Relaxed structures: In0.6875Ga0.3125As/In0.3125Ga0.6875As on In0.75Al0.25As(001)

Each layer is strained to the substrate's lattice, and an alloy is one quasirandom cell.

A superlattice of the two layers (As48Ga21In27), relaxed in r2SCAN:
96
Lattice="8.4584 0 0 0 8.4584 0 0 0 34.5598" pbc="T T T"
In 0.036 4.246 0.738
In 4.197 4.242 0.747
In 0.03 8.443 0.751
Ga 4.196 8.445 0.754
As 6.234 0.015 2.157
As 6.347 4.211 2.211
As 2.224 8.442 2.234
As 2.114 4.243 2.296
In 6.304 6.345 3.701
In 2.155 2.11 3.786
In 6.303 2.112 3.76
In 2.158 6.348 3.813
As 8.422 6.354 5.223
As 8.451 2.106 5.26
As 4.273 6.244 5.347
As 4.237 2.221 5.382
In 8.429 4.25 6.778
Ga 4.255 4.253 6.799
In 4.255 8.445 6.773
In 8.424 8.44 6.772
As 2.215 4.329 8.192
As 2.111 8.362 8.242
As 6.339 0.003 8.338
As 6.239 4.229 8.285
In 2.144 2.119 9.633
Ga 6.305 2.112 9.642
Ga 2.149 6.347 9.624
Ga 6.311 6.348 9.635
As 0.001 6.333 10.908
As 8.352 2.125 10.989
As 4.231 6.435 11.016
As 4.326 2.021 11.095
In 4.256 4.248 12.486
In 8.427 4.251 12.488
Ga 4.256 8.44 12.483
In 8.433 8.437 12.491
As 2.229 0.01 13.892
As 2.115 4.214 13.961
As 6.339 4.248 14.039
As 6.228 8.435 13.963
In 2.16 6.349 15.444
In 2.161 2.104 15.493
In 6.296 2.103 15.52
In 6.293 6.353 15.559
As 0.009 2.087 16.98
As 0.038 6.37 16.955
As 4.217 2.211 17.124
As 4.18 6.248 17.102
In 0.034 4.242 18.47
Ga 4.195 4.245 18.541
In 0.04 8.443 18.523
In 4.192 8.447 18.536
As 6.264 4.317 19.889
As 2.191 4.223 20.013
As 6.349 8.367 19.988
As 2.113 0.008 20.117
Ga 6.33 6.321 21.324
Ga 2.131 2.134 21.41
In 6.335 2.136 21.363
Ga 2.128 6.325 21.381
As 4.254 6.339 22.697
As 8.434 6.326 22.677
As 0.087 2.124 22.796
As 4.149 2.115 22.815
Ga 4.234 4.262 24.064
Ga 8.455 4.261 24.061
Ga 4.234 8.422 24.072
Ga 8.456 8.421 24.07
As 2.115 4.329 25.34
As 6.331 0.001 25.434
As 6.345 4.226 25.397
As 2.126 8.353 25.378
Ga 2.131 6.317 26.75
In 2.131 2.134 26.776
Ga 6.33 2.14 26.774
Ga 6.332 6.318 26.75
As 0.012 6.325 28.032
As 4.221 6.246 28.102
As 8.357 2.129 28.157
As 4.331 2.218 28.224
Ga 4.241 4.274 29.607
In 0.003 8.413 29.593
In 4.236 8.421 29.582
In 0.003 4.272 29.654
As 2.124 0.001 31.119
As 2.239 4.234 31.088
As 6.23 4.351 31.061
As 6.344 8.344 31.094
Ga 2.162 2.108 32.441
Ga 2.155 6.355 32.442
In 6.312 2.116 32.459
Ga 6.304 6.352 32.491
As 0.014 6.335 33.732
As 0.115 2.123 33.794
As 4.127 2.017 33.915
As 4.214 6.44 33.855
